Relaxed structures from a DFT study of an O vacancy near the interface of amorphous SiO2 on amorphous InGaZnO4 (model 2)

They can include metastable forms and reference structures, such as a clean host or a free molecule. Learned potentials proposed many of the starting structures, and made any amorphous part.

A reaction's end (Ga20HIn20O149Si35Zn20, charge +1), relaxed in r2SCAN:
245
Lattice="11 0 0 0 11 0 0 0 26.7144" pbc="T T T"
In 10.983 9.036 0.036
In 8.413 5.793 0.091
Zn 9.01 1.161 0.229
O 6.975 1.459 0.18
O 3.517 9.043 0.152
O 7.232 3.965 0.546
Zn 10.732 3.506 0.604
O 6.722 6.913 0.743
O 6.784 9.483 0.894
Zn 5.872 0.161 0.954
O 9.734 10.543 0.977
Ga 2.534 10.512 1.096
Zn 2.65 7.559 1.232
O 9.724 7.801 1.265
Zn 2.353 2.545 1.723
O 3.95 6.242 1.689
O 4.213 0.055 1.788
O 9.544 2.413 1.795
O 1.427 9.173 1.81
O 1.022 4.08 2.009
O 9.085 5.335 2.092
O 1.609 0.844 2.151
In 8.488 9.231 2.237
Zn 10.715 6.567 2.325
Zn 10.56 0.724 2.428
In 7.893 3.454 2.571
In 5.716 6.677 2.576
O 3.494 3.312 3.01
O 1.48 6.837 2.959
In 2.829 5.244 3.178
O 6.601 2.027 3.363
O 7.462 7.663 3.443
Ga 4.551 10.278 3.46
O 8.944 10.821 3.521
O 6.748 5.091 3.635
Ga 1.624 8.604 3.629
O 3.529 8.765 3.701
In 0.05 3.607 3.776
Ga 8.49 6.01 3.813
O 6.353 10.208 3.753
Zn 4.821 2.402 4.025
Zn 1.912 0.834 4.229
O 0.164 1.645 4.262
Ga 7.378 0.673 4.374
O 9.143 4.088 4.39
O 4.424 6.267 4.42
O 10.056 6.777 4.41
O 3.841 0.642 4.484
O 0.914 10.025 4.622
Zn 10.084 0.114 5.144
O 1.534 4.647 5.084
Zn 6.87 8.706 5.098
Ga 5.728 5.168 5.31
Ga 3.718 7.732 5.447
O 8.603 1.351 5.629
O 4.58 3.655 5.616
O 1.797 7.805 5.553
O 5.005 9.048 5.961
Ga 2.766 3.621 6.126
In 0.269 6.351 6.061
O 6.636 6.783 6.108
O 8.293 9.613 6.077
O 6.129 1.012 6.249
O 2.382 1.803 6.328
In 8.998 3.254 6.374
O 7.043 4.274 6.396
In 4.262 0.124 6.514
Ga 1.099 9.502 6.462
O 10.971 10.979 6.94
O 9.555 5.335 7.068
O 3.966 6.706 7.053
Zn 6.097 2.751 7.226
Zn 7.797 0.43 7.254
Ga 7.745 5.853 7.273
O 2.674 9.928 7.301
Ga 0.877 1.494 7.422
O 10.861 3.017 7.356
Zn 5.553 7.789 7.475
O 10.882 8.35 7.458
Ga 9.081 8.912 7.534
O 2.812 4.12 7.893
O 8.005 2.309 8.127
O 1.066 6.12 8.168
O 8.277 7.452 8.311
Ga 2.963 5.942 8.357
Zn 10.907 4.558 8.505
O 4.397 0.685 8.611
O 8.365 10.187 8.752
Zn 3.305 2.513 8.879
O 5.431 3.141 9.002
O 7.117 5.384 9.023
O 5.416 8.8 9.028
O 1.617 1.476 9.123
Ga 0.633 7.82 9.215
In 3.545 9.766 9.192
O 2.53 7.802 9.586
Ga 8.575 2.748 9.796
Ga 8.65 6.249 9.77
Ga 5.634 4.726 9.906
O 4.102 5.773 9.871
O 9.452 4.45 10.044
Zn 9.801 10.673 10
O 9.945 1.582 10.148
O 0.352 9.518 10.111
In 7.051 9.117 10.205
O 10.38 6.934 10.285
In 5.342 1.448 10.374
Ga 0.655 2.086 10.544
O 3.731 2.703 10.852
O 1.076 3.888 10.855
Ga 3.553 7.147 11.148
O 7.857 7.275 11.108
O 3.386 10.615 11.074
O 7.383 2.21 11.161
O 6.056 10.715 11.283
Zn 10.768 5.162 11.493
O 8.699 9.845 11.519
Ga 2.764 3.946 11.689
O 6.085 4.836 11.738
In 1.466 10.165 11.746
O 5.147 7.986 11.831
O 0.834 1.167 12.118
In 9.633 8.067 12.241
O 2.976 5.719 12.298
O 2.599 8.314 12.352
In 7.559 0.398 12.537
In 6.528 6.665 12.63
Zn 6.953 3.435 12.69
In 4.283 9.746 12.777
O 10.708 6.387 12.911
Zn 1.416 7.088 13.287
O 0.243 9.153 13.332
O 2.662 3.403 13.448
O 6.275 1.935 13.626
O 8.081 7.609 13.745
O 2.363 10.618 13.823
In 1.006 2.104 13.939
O 10.41 3.447 14
O 8.794 0.454 14.09
O 8.06 4.6 14.082
O 5.625 10.538 14.117
In 3.484 5.067 14.31
O 5.384 6.165 14.42
Si 1.1 9.908 14.526
H 7.352 4.885 14.682
Si 5.636 1.011 14.81
O 0.108 0.049 15.143
Si 9.363 3.953 15.088
O 2.18 6.483 15.115
O 4.162 1.523 15.24
Si 8.207 7.928 15.334
Si 9.488 10.768 15.334
O 9.191 9.183 15.489
O 4.088 8.192 15.553
Si 5.365 7.205 15.72
O 1.503 8.912 15.724
O 1.683 2.494 15.787
O 8.491 2.797 15.807
O 6.667 8.121 15.835
Si 2.58 7.768 16.048
O 6.542 1.064 16.157
Si 3.207 2.405 16.183
O 3.943 3.969 16.181
O 8.771 6.735 16.235
O 9.051 0.426 16.742
Si 7.95 1.601 16.744
Si 9.449 5.481 17.007
O 5.157 6.19 16.96
Si 4.704 4.723 17.468
O 2.655 7.533 17.62
O 3.226 1.921 17.707
O 5.965 3.858 17.896
O 8.377 4.778 18.006
O 10.559 6.103 18.032
O 7.832 2.158 18.25
O 0.78 0.746 18.395
Si 7.4 3.662 18.639
O 3.659 4.835 18.661
Si 2.042 1.739 18.796
O 1.408 3.158 19.235
Si 2.577 7.91 19.195
O 9.877 9.745 19.223
Si 10.868 0.015 19.544
O 2.999 9.44 19.473
Si 10.83 6.506 19.605
O 1.092 7.511 19.655
O 2.892 1.063 19.998
O 3.602 7.026 20.055
O 7.342 3.807 20.229
Si 3.78 5.438 20.174
O 9.943 1.105 20.327
O 9.657 7.382 20.328
O 0.114 5.123 20.422
Si 2.558 10.583 20.548
Si 1.239 3.966 20.632
Si 9.278 8.95 20.557
O 0.961 10.47 20.622
O 5.244 5.235 20.745
O 7.687 9.018 20.929
O 2.632 4.706 21.028
Si 6.455 4.438 21.428
O 7.774 0.514 21.843
Si 9.398 0.552 21.763
O 0.948 2.852 21.766
O 9.813 9.933 21.795
O 3.179 10.466 22.002
Si 7.234 9.994 22.183
O 5.807 3.244 22.288
O 7.303 5.475 22.29
O 5.641 9.874 22.29
O 10.038 1.468 22.925
Si 4.402 10.591 23.028
Si 0.446 2.243 23.17
O 4.873 1.081 23.422
O 9.602 4.979 23.4
O 8.814 7.4 23.357
Si 8.25 5.882 23.531
Si 5.276 2.616 23.653
O 7.834 9.727 23.675
O 1.38 1.211 24.027
O 3.918 3.344 24.214
O 0.449 3.462 24.216
O 0.929 5.992 24.284
Si 8.865 8.673 24.36
O 3.89 9.89 24.378
Si 10.764 4.88 24.493
O 6.436 2.828 24.778
O 3.2 7.332 24.82
O 10.303 9.182 24.813
O 7.556 5.647 24.941
Si 2.034 6.364 25.405
Si 3.992 8.639 25.379
O 5.572 8.295 25.453
Si 1.194 1.259 25.653
Si 3.442 3.519 25.745
O 8.157 8.205 25.775
O 2.726 4.952 25.944
O 10.229 4.896 26.047
O 10.775 1.824 26.195
O 2.363 2.351 26.274
O 1.522 10.797 26.259
Si 6.353 2.918 26.398
Si 6.737 8.25 26.536
O 1.279 7.145 26.605
O 4.743 3.183 26.701

A reaction's end (Ga20HIn20O149Si35Zn20, charge +1), relaxed in r2SCAN:
245
Lattice="11 0 0 0 11 0 0 0 26.7144" pbc="T T T"
In 8.415 5.834 0.105
In 0.011 9.04 0.08
Zn 9.04 1.172 0.221
O 7.004 1.486 0.153
O 3.546 9.068 0.18
O 7.261 3.985 0.531
Zn 10.729 3.543 0.591
O 6.707 6.94 0.754
O 6.78 9.517 0.925
Zn 5.908 0.225 0.997
O 9.744 10.554 0.987
Ga 2.552 10.54 1.1
Zn 2.677 7.577 1.247
O 9.729 7.804 1.29
Zn 2.36 2.558 1.69
O 3.946 6.229 1.686
O 4.23 0.085 1.791
O 9.56 2.43 1.799
O 1.441 9.197 1.811
O 1.024 4.089 1.999
O 9.076 5.331 2.1
O 1.619 0.864 2.151
In 8.482 9.22 2.249
Zn 10.565 0.718 2.427
Zn 10.695 6.554 2.357
In 7.877 3.435 2.559
In 5.702 6.657 2.584
O 1.472 6.838 2.934
O 3.509 3.313 2.973
In 2.805 5.231 3.163
O 6.586 1.981 3.319
Ga 4.543 10.249 3.436
O 7.448 7.633 3.453
O 8.921 10.796 3.528
O 6.728 5.055 3.622
Ga 1.615 8.589 3.623
In 0.016 3.582 3.734
O 3.521 8.739 3.692
Ga 8.468 5.98 3.826
O 6.337 10.172 3.755
Zn 4.803 2.366 3.988
Zn 1.9 0.823 4.234
O 0.141 1.626 4.248
Ga 7.344 0.648 4.385
O 9.121 4.066 4.388
O 4.4 6.23 4.421
O 10.035 6.747 4.422
O 3.834 0.608 4.469
O 0.898 10.003 4.608
Zn 10.071 0.093 5.125
O 1.501 4.615 5.054
Zn 6.845 8.669 5.092
Ga 5.705 5.111 5.295
Ga 3.684 7.687 5.448
O 1.766 7.756 5.531
O 8.594 1.323 5.611
O 4.55 3.606 5.587
O 4.994 8.982 5.957
Ga 2.733 3.579 6.08
In 0.231 6.298 6.073
O 6.617 6.707 6.099
O 8.239 9.566 6.115
O 6.129 0.938 6.211
O 2.336 1.762 6.273
In 8.995 3.219 6.368
O 7.019 4.204 6.38
Ga 1.051 9.452 6.441
In 4.259 0.037 6.473
O 10.935 10.935 6.922
O 9.521 5.291 7.103
O 3.925 6.671 7.06
Zn 7.813 0.358 7.238
Zn 6.094 2.667 7.193
O 2.65 9.842 7.245
Ga 7.702 5.771 7.289
Ga 0.843 1.458 7.38
O 10.834 2.985 7.383
O 10.83 8.274 7.405
Zn 5.553 7.713 7.457
Ga 9.027 8.81 7.547
O 2.749 4.069 7.847
O 8.013 2.226 8.085
O 1.026 6.066 8.18
Ga 2.919 5.875 8.338
O 8.178 7.379 8.339
O 4.357 0.552 8.552
Zn 10.887 4.493 8.598
Zn 3.273 2.462 8.816
O 8.36 10.097 8.787
O 5.336 3.035 8.923
O 7.102 5.252 9.036
O 5.404 8.697 9.022
O 1.589 1.422 9.066
In 3.521 9.632 9.127
Ga 0.596 7.753 9.179
O 2.506 7.727 9.613
Ga 8.558 2.656 9.759
Ga 5.566 4.61 9.835
Ga 8.664 6.122 9.783
O 4.026 5.653 9.856
O 0.436 9.509 9.955
Zn 9.828 10.566 9.99
O 9.44 4.341 10.071
O 10.272 7.029 10.23
In 7.06 8.957 10.191
In 5.224 1.244 10.328
O 9.887 1.483 10.279
Ga 0.659 1.942 10.539
O 3.667 2.583 10.785
O 7.22 1.996 10.935
O 0.995 3.721 10.99
O 3.461 10.496 11.037
Ga 3.539 7.035 11.146
O 7.82 7.133 11.119
O 6.059 10.529 11.316
Ga 2.747 3.862 11.648
O 8.747 9.734 11.574
In 1.53 9.951 11.649
O 5.898 4.737 11.698
O 5.153 7.838 11.803
O 0.949 0.92 12.018
Zn 10.448 4.452 12.076
In 9.655 7.841 12.198
In 7.651 0.371 12.346
O 2.922 5.621 12.306
O 2.638 8.215 12.397
Zn 6.749 3.262 12.456
In 6.509 6.504 12.623
In 4.407 9.634 12.726
O 8.605 3.56 12.898
O 10.729 6.173 12.866
Zn 1.434 6.862 13.234
O 0.258 9.006 13.25
O 2.995 3.228 13.379
O 6.296 1.723 13.502
O 8.132 7.343 13.743
In 1.56 1.721 13.824
O 10.862 2.993 13.777
O 2.373 10.556 13.831
O 9.046 0.956 13.933
Si 9.326 2.703 14.053
O 5.644 10.387 14.216
In 3.539 4.955 14.305
O 5.357 6.122 14.395
Si 1.109 9.741 14.443
Si 5.709 0.9 14.792
O 8.832 9.468 15.026
O 2.245 6.353 15.149
O 0.133 10.898 15.052
Si 8.221 7.962 15.237
Si 9.53 10.903 15.176
O 4.274 1.419 15.323
O 8.645 2.947 15.509
O 4.096 8.138 15.59
O 1.485 8.762 15.649
O 1.83 2.354 15.722
Si 5.373 7.145 15.697
O 6.705 8.016 15.805
O 6.716 1.173 16.052
Si 2.592 7.67 16.057
Si 3.313 2.336 16.238
O 4.03 3.895 16.196
O 9.105 7.103 16.26
H 10.38 4.948 16.446
O 9.171 0.599 16.569
Si 8.105 1.823 16.576
O 5.168 6.16 16.954
Si 9.586 5.885 17.239
Si 4.757 4.691 17.47
O 2.582 7.56 17.653
O 3.274 1.948 17.786
O 6.04 3.87 17.917
O 8.319 5.131 17.932
O 8.121 2.459 18.042
O 10.479 6.54 18.402
O 0.809 0.843 18.482
Si 7.528 3.873 18.567
O 3.712 4.818 18.66
Si 2.087 1.817 18.88
Si 2.686 7.975 19.223
O 1.481 3.253 19.309
O 9.911 9.832 19.367
O 3.08 9.521 19.471
Si 10.912 0.109 19.64
Si 10.957 6.703 19.934
O 3.81 7.086 19.946
O 1.294 7.596 19.923
O 2.929 1.131 20.083
Si 3.901 5.494 20.136
O 7.501 3.89 20.174
O 9.991 1.221 20.404
O 0.212 5.226 20.571
Si 2.615 10.626 20.581
Si 1.351 4.074 20.706
O 5.372 5.255 20.669
O 1.018 10.52 20.674
O 9.874 7.569 20.767
Si 9.379 9.103 20.768
O 2.75 4.833 21.047
O 7.779 9.142 21.068
Si 6.575 4.476 21.383
O 1.077 2.955 21.835
O 7.8 0.648 21.947
Si 9.422 0.73 21.855
O 9.885 10.139 21.958
O 3.235 10.45 22.029
O 5.906 3.29 22.246
O 7.382 5.521 22.272
Si 7.287 10.117 22.3
O 5.702 9.943 22.381
O 10.048 1.697 22.978
Si 4.434 10.658 23.067
Si 0.507 2.368 23.218
O 4.87 1.173 23.38
O 9.65 5.069 23.425
O 8.781 7.483 23.407
Si 8.277 5.943 23.549
Si 5.327 2.691 23.613
O 7.885 9.848 23.792
O 1.4 1.276 24.034
O 3.978 3.436 24.181
O 0.53 3.571 24.279
O 0.957 6.093 24.283
Si 8.881 8.732 24.432
O 3.93 10.001 24.443
Si 10.805 4.977 24.524
O 6.484 2.865 24.748
O 3.229 7.418 24.803
O 7.569 5.675 24.945
O 10.338 9.196 24.866
Si 2.079 6.436 25.395
Si 4.02 8.709 25.397
O 5.598 8.351 25.455
Si 1.23 1.304 25.661
Si 3.483 3.58 25.713
O 8.172 8.238 25.835
O 2.774 5.017 25.911
O 10.256 4.98 26.071
O 10.804 1.861 26.199
O 2.401 2.411 26.254
O 1.563 10.845 26.259
Si 6.388 2.947 26.367
O 1.322 7.19 26.607
Si 6.736 8.289 26.565
O 4.781 3.222 26.665

A reaction's end (Ga20HIn20O149Si35Zn20, charge +1), relaxed in r2SCAN:
245
Lattice="11 0 0 0 11 0 0 0 26.7144" pbc="T T T"
In 8.415 5.782 0.108
In 10.987 9.023 0.057
Zn 9.027 1.15 0.242
O 6.991 1.443 0.164
O 3.521 9.034 0.156
O 7.257 3.941 0.541
Zn 10.738 3.501 0.616
O 6.723 6.899 0.754
Zn 5.884 0.155 0.949
O 6.784 9.469 0.909
O 9.741 10.531 1
Ga 2.542 10.502 1.101
Zn 2.657 7.543 1.231
O 9.724 7.79 1.287
Zn 2.366 2.534 1.716
O 3.955 6.228 1.694
O 4.226 0.045 1.786
O 9.555 2.403 1.812
O 1.436 9.16 1.815
O 1.031 4.062 2.02
O 9.087 5.316 2.119
O 1.623 0.835 2.159
In 8.484 9.223 2.261
Zn 10.57 0.711 2.446
Zn 10.706 6.556 2.357
In 7.899 3.434 2.587
In 5.723 6.645 2.59
O 3.52 3.303 2.989
O 1.483 6.819 2.956
In 2.834 5.227 3.183
O 6.614 2.006 3.384
O 7.468 7.635 3.459
Ga 4.564 10.261 3.451
O 8.944 10.811 3.546
Ga 1.631 8.582 3.635
O 6.759 5.059 3.655
O 3.537 8.752 3.709
In 0.052 3.59 3.784
Ga 8.493 5.981 3.849
O 6.362 10.19 3.764
Zn 4.826 2.39 4.022
Zn 1.922 0.819 4.24
O 0.173 1.628 4.274
Ga 7.378 0.659 4.418
O 9.155 4.065 4.433
O 4.443 6.241 4.419
O 3.855 0.623 4.485
O 10.061 6.741 4.45
O 0.918 10.005 4.623
O 1.539 4.622 5.099
Zn 6.876 8.677 5.101
Zn 10.099 0.093 5.156
Ga 5.738 5.129 5.334
Ga 3.723 7.703 5.444
O 1.801 7.77 5.547
O 4.581 3.628 5.617
O 8.63 1.331 5.668
O 5.029 9.003 5.969
Ga 2.777 3.607 6.144
In 0.276 6.31 6.102
O 6.661 6.721 6.134
O 8.306 9.556 6.083
O 6.168 0.959 6.256
O 2.38 1.79 6.329
In 9.028 3.232 6.428
O 7.05 4.213 6.43
In 4.286 0.077 6.497
Ga 1.098 9.468 6.458
O 3.978 6.653 7.027
O 10.989 10.955 6.955
O 9.562 5.307 7.17
Zn 7.844 0.375 7.275
Zn 6.138 2.681 7.272
Ga 7.742 5.791 7.33
O 2.692 9.875 7.265
Ga 0.894 1.472 7.436
O 10.885 8.298 7.441
O 10.865 2.994 7.459
Zn 5.559 7.735 7.474
Ga 9.075 8.82 7.533
O 2.837 4.101 7.914
O 8.037 2.248 8.184
O 1.083 6.075 8.184
Ga 2.99 5.937 8.371
O 8.213 7.423 8.385
O 4.392 0.617 8.575
Zn 10.953 4.525 8.642
O 8.418 10.127 8.746
Zn 3.326 2.491 8.88
O 5.446 3.041 9.046
O 1.639 1.444 9.135
O 7.213 5.24 9.07
O 5.416 8.689 9.064
Ga 0.685 7.786 9.209
In 3.553 9.688 9.157
O 2.596 7.726 9.544
O 4.183 5.747 9.835
Ga 8.732 6.151 9.824
Ga 8.601 2.672 9.853
Ga 5.673 4.65 9.919
Zn 9.919 10.578 9.915
O 0.555 9.555 10.009
O 9.481 4.357 10.231
O 10.371 7.019 10.246
In 7.134 8.925 10.159
O 9.951 1.49 10.252
In 5.261 1.297 10.393
Ga 0.684 2.018 10.57
O 3.708 2.633 10.869
O 1.047 3.81 10.966
O 3.54 10.625 11.043
Ga 3.717 7.091 11.138
O 7.906 7.136 11.163
O 6.189 10.593 11.186
O 7.382 2.117 11.252
O 8.844 9.721 11.445
Ga 2.777 3.908 11.705
O 6.004 4.784 11.738
In 1.597 10.143 11.715
O 5.298 7.901 11.931
Zn 10.597 4.701 11.996
O 0.921 1.118 12.152
In 9.725 7.95 12.205
O 2.718 8.295 12.249
O 3.032 5.687 12.273
In 7.737 0.253 12.375
Zn 7.162 3.51 12.566
In 4.437 9.707 12.732
In 6.707 6.485 12.769
O 10.805 6.331 12.927
Zn 1.524 7.055 13.178
O 0.351 9.099 13.281
O 2.692 3.396 13.483
O 8.135 4.811 13.686
O 8.149 7.759 13.738
O 5.772 0.025 13.815
O 10.407 3.582 13.843
O 2.521 10.507 13.785
O 8.857 0.747 13.945
In 0.994 2.157 13.927
O 6.124 2.662 14.141
In 3.562 5.075 14.287
O 5.372 6.209 14.445
Si 1.193 9.886 14.457
H 6.802 3.053 14.747
Si 9.23 4.239 14.802
O 0.19 0.101 14.943
Si 5.643 1.226 14.892
O 2.264 6.536 15.064
Si 9.555 0.003 15.176
Si 8.242 8.117 15.31
O 4.135 1.459 15.388
O 9.047 9.502 15.42
O 8.305 3.075 15.563
O 4.134 8.269 15.584
Si 5.381 7.231 15.736
O 1.52 8.956 15.73
O 1.638 2.491 15.795
O 6.696 8.141 15.835
Si 2.613 7.81 16.027
O 6.669 1.137 16.149
Si 3.152 2.431 16.23
O 3.896 3.984 16.196
O 9.011 7.078 16.245
O 9.282 0.819 16.542
Si 8.059 1.853 16.623
Si 9.418 5.655 16.894
O 5.135 6.221 16.979
Si 4.666 4.752 17.471
O 2.661 7.545 17.599
O 3.174 1.976 17.758
O 8.206 5.056 17.816
O 5.918 3.858 17.878
O 10.553 6.031 18.016
O 8.014 2.424 18.12
O 0.756 0.759 18.419
Si 7.402 3.859 18.547
O 3.638 4.854 18.679
Si 2.001 1.76 18.844
Si 2.556 7.922 19.172
O 9.841 9.77 19.214
O 1.361 3.176 19.272
O 2.972 9.453 19.459
Si 10.848 0.02 19.561
Si 10.808 6.502 19.572
O 1.063 7.518 19.604
O 2.855 1.072 20.036
O 7.366 3.972 20.144
O 3.567 7.045 20.059
Si 3.752 5.458 20.193
O 9.63 7.388 20.279
O 9.929 1.11 20.353
O 0.088 5.152 20.443
Si 9.255 8.95 20.541
O 0.939 10.455 20.631
Si 2.536 10.577 20.557
Si 1.205 3.992 20.663
O 5.211 5.258 20.781
O 7.668 9.01 20.929
O 2.605 4.725 21.048
Si 6.47 4.486 21.403
Si 9.385 0.541 21.783
O 0.914 2.877 21.793
O 9.796 9.92 21.79
O 7.762 0.503 21.859
O 3.171 10.439 22.006
Si 7.226 9.979 22.192
O 5.883 3.244 22.25
O 7.308 5.508 22.291
O 5.634 9.855 22.297
O 10.029 1.45 22.95
Si 4.4 10.594 23.023
Si 0.43 2.24 23.191
O 4.88 1.095 23.363
O 9.597 4.967 23.415
O 8.839 7.395 23.378
Si 8.255 5.884 23.544
Si 5.315 2.621 23.612
O 7.83 9.71 23.683
O 1.379 1.209 24.03
O 3.961 3.355 24.184
O 0.435 3.45 24.247
O 0.929 5.983 24.283
Si 8.869 8.67 24.378
O 3.912 9.918 24.397
Si 10.761 4.877 24.508
O 6.466 2.809 24.754
O 3.196 7.352 24.801
O 10.3 9.195 24.836
O 7.556 5.647 24.951
Si 2.045 6.365 25.391
Si 3.996 8.647 25.379
O 5.573 8.287 25.462
Si 1.212 1.258 25.658
Si 3.471 3.52 25.715
O 8.158 8.198 25.79
O 2.756 4.955 25.913
O 10.233 4.9 26.064
O 10.796 1.816 26.218
O 2.389 2.355 26.255
O 1.539 10.796 26.262
Si 6.378 2.905 26.376
Si 6.737 8.238 26.548
O 1.291 7.137 26.598
O 4.77 3.179 26.672

A reaction's end (Ga20HIn20O149Si35Zn20, charge +1), relaxed in HSE06:
245
Lattice="11 0 0 0 11 0 0 0 26.7144" pbc="T T T"
O 6.963 1.435 0.121
In 8.358 5.732 0.059
In 0.018 9.048 0.089
Zn 9.024 1.161 0.188
O 3.561 9.085 0.152
O 7.24 3.925 0.52
Zn 10.71 3.537 0.6
O 6.724 6.896 0.743
Zn 5.88 0.139 0.929
O 6.802 9.465 0.925
O 9.751 10.565 0.973
Ga 2.556 10.559 1.094
Zn 2.7 7.598 1.233
O 9.786 7.86 1.344
O 9.511 2.413 1.747
Zn 2.342 2.597 1.696
O 3.974 6.265 1.709
O 4.234 0.066 1.795
O 1.471 9.209 1.803
O 0.983 4.101 2.019
O 1.631 0.886 2.142
O 9.051 5.338 2.058
In 8.511 9.231 2.246
Zn 10.72 6.533 2.328
Zn 10.562 0.756 2.401
In 7.889 3.434 2.564
In 5.732 6.664 2.586
O 1.496 6.85 2.931
O 3.488 3.35 2.984
In 2.839 5.273 3.18
O 6.59 2.021 3.354
O 7.457 7.645 3.448
Ga 4.541 10.272 3.455
O 8.917 10.805 3.519
O 6.744 5.074 3.626
Ga 1.626 8.602 3.618
O 3.522 8.765 3.716
In 0.059 3.616 3.795
Ga 8.482 5.99 3.79
O 6.33 10.193 3.772
Zn 4.792 2.394 3.996
Zn 1.896 0.826 4.225
O 0.141 1.647 4.219
Ga 7.353 0.66 4.364
O 9.135 4.056 4.357
O 4.415 6.258 4.429
O 10.058 6.707 4.396
O 3.833 0.626 4.489
O 0.904 10.011 4.603
Zn 10.078 0.121 5.114
O 1.516 4.647 5.073
Zn 6.847 8.686 5.095
Ga 5.72 5.134 5.296
Ga 3.685 7.71 5.456
O 1.763 7.778 5.533
O 8.582 1.329 5.604
O 4.553 3.648 5.585
O 4.995 9 5.97
Ga 2.748 3.613 6.099
In 0.235 6.333 6.07
O 6.609 6.714 6.117
O 8.242 9.572 6.125
O 6.115 0.956 6.247
O 2.33 1.806 6.275
In 8.977 3.227 6.344
O 7.029 4.217 6.381
Ga 1.062 9.478 6.441
In 4.266 0.048 6.49
O 10.957 10.965 6.904
O 9.519 5.309 7.062
O 3.901 6.708 7.072
Zn 7.806 0.364 7.23
Zn 6.104 2.687 7.211
O 10.812 3.006 7.342
Ga 7.708 5.784 7.29
O 2.658 9.861 7.258
Ga 0.841 1.495 7.374
O 10.836 8.305 7.409
Zn 5.538 7.723 7.468
Ga 9.03 8.82 7.553
O 2.762 4.104 7.86
O 8.021 2.237 8.085
O 1.009 6.085 8.177
O 8.2 7.379 8.33
Ga 2.906 5.909 8.354
Zn 10.834 4.523 8.549
O 4.342 0.565 8.575
Zn 3.26 2.494 8.841
O 8.358 10.095 8.794
O 5.342 3.057 8.942
O 7.083 5.291 9.034
O 5.407 8.714 9.036
O 1.561 1.488 9.067
In 3.527 9.635 9.136
Ga 0.581 7.766 9.187
O 2.49 7.731 9.62
Ga 8.562 2.665 9.757
Ga 5.563 4.636 9.848
Ga 8.644 6.147 9.793
O 4.028 5.681 9.866
O 9.421 4.359 10.047
O 0.421 9.516 9.972
Zn 9.813 10.574 10.009
O 10.251 7.054 10.242
In 7.055 8.994 10.193
In 5.238 1.278 10.314
O 9.882 1.492 10.29
Ga 0.647 1.945 10.565
O 3.684 2.603 10.804
O 7.225 2.006 10.941
O 3.429 10.463 11.044
O 0.979 3.702 11.07
O 7.795 7.171 11.118
Ga 3.513 7.035 11.165
O 6.043 10.56 11.303
O 8.719 9.75 11.59
Ga 2.733 3.842 11.688
O 5.938 4.752 11.703
In 1.509 9.942 11.66
O 5.117 7.843 11.834
O 0.962 0.916 12.031
Zn 10.44 4.441 12.136
In 9.636 7.849 12.203
O 2.925 5.605 12.324
In 7.63 0.38 12.351
O 2.602 8.204 12.406
Zn 6.777 3.269 12.468
In 6.488 6.529 12.621
In 4.382 9.639 12.717
O 8.635 3.521 12.924
O 10.707 6.187 12.869
O 0.23 9.019 13.247
Zn 1.421 6.841 13.251
O 2.985 3.222 13.416
O 6.311 1.721 13.518
O 8.114 7.335 13.744
In 1.558 1.704 13.846
O 10.861 2.952 13.847
O 2.349 10.547 13.845
O 9.036 0.922 13.957
Si 9.327 2.658 14.09
O 5.614 10.389 14.194
In 3.544 4.945 14.32
O 5.354 6.107 14.4
Si 1.09 9.726 14.446
Si 5.706 0.887 14.792
O 8.824 9.436 15.049
O 0.117 10.863 15.085
O 2.247 6.33 15.156
Si 8.209 7.934 15.245
Si 9.518 10.869 15.199
O 4.283 1.42 15.329
O 8.625 2.908 15.532
O 4.091 8.117 15.59
O 1.476 8.726 15.628
O 1.838 2.311 15.745
Si 5.366 7.126 15.701
O 6.695 7.997 15.812
O 6.71 1.123 16.058
Si 2.59 7.652 16.052
O 4.019 3.884 16.208
Si 3.319 2.319 16.251
O 9.084 7.057 16.254
H 10.391 4.926 16.447
O 9.156 0.562 16.59
Si 8.087 1.78 16.592
O 5.16 6.143 16.954
Si 9.585 5.854 17.238
Si 4.755 4.677 17.474
O 2.579 7.551 17.644
O 3.295 1.934 17.799
O 6.043 3.859 17.901
O 8.334 5.085 17.934
O 8.093 2.417 18.055
O 10.469 6.527 18.395
O 0.832 0.833 18.491
Si 7.522 3.843 18.563
O 3.725 4.808 18.672
Si 2.108 1.803 18.89
Si 2.688 7.965 19.21
O 1.505 3.238 19.318
O 9.931 9.827 19.36
O 3.082 9.509 19.452
Si 10.932 0.098 19.642
Si 10.961 6.692 19.919
O 3.811 7.082 19.937
O 1.297 7.581 19.903
O 2.947 1.11 20.089
Si 3.905 5.495 20.14
O 7.482 3.87 20.166
O 10.01 1.208 20.4
O 0.221 5.217 20.552
Si 2.63 10.605 20.572
Si 1.362 4.071 20.703
O 5.372 5.265 20.681
O 1.035 10.506 20.674
O 9.888 7.564 20.755
Si 9.398 9.098 20.755
O 2.753 4.838 21.048
O 7.8 9.137 21.054
Si 6.574 4.473 21.374
Si 9.442 0.719 21.848
O 1.083 2.962 21.836
O 7.824 0.635 21.947
O 9.9 10.13 21.946
O 3.26 10.404 22.011
O 5.908 3.297 22.246
O 7.407 5.517 22.237
Si 7.318 10.104 22.293
O 5.733 9.94 22.365
O 10.063 1.69 22.966
Si 4.457 10.643 23.041
Si 0.512 2.372 23.214
O 4.86 1.169 23.335
O 9.655 5.062 23.421
O 8.795 7.466 23.402
Si 8.283 5.931 23.524
Si 5.318 2.679 23.596
O 7.908 9.825 23.784
O 1.405 1.286 24.031
O 3.972 3.421 24.166
O 0.528 3.571 24.274
O 0.957 6.088 24.288
Si 8.896 8.707 24.431
O 3.979 9.991 24.425
Si 10.805 4.975 24.522
O 6.465 2.832 24.737
O 3.234 7.424 24.782
O 7.545 5.65 24.9
O 10.345 9.171 24.878
Si 2.09 6.442 25.383
Si 4.038 8.702 25.381
O 5.608 8.32 25.464
Si 1.23 1.321 25.655
Si 3.48 3.582 25.694
O 8.187 8.198 25.826
O 2.799 5.029 25.89
O 10.239 4.974 26.061
O 10.804 1.865 26.186
O 2.387 2.438 26.247
O 1.577 10.868 26.254
Si 6.361 2.897 26.354
O 4.766 3.206 26.648
O 1.345 7.194 26.599
Si 6.757 8.245 26.56
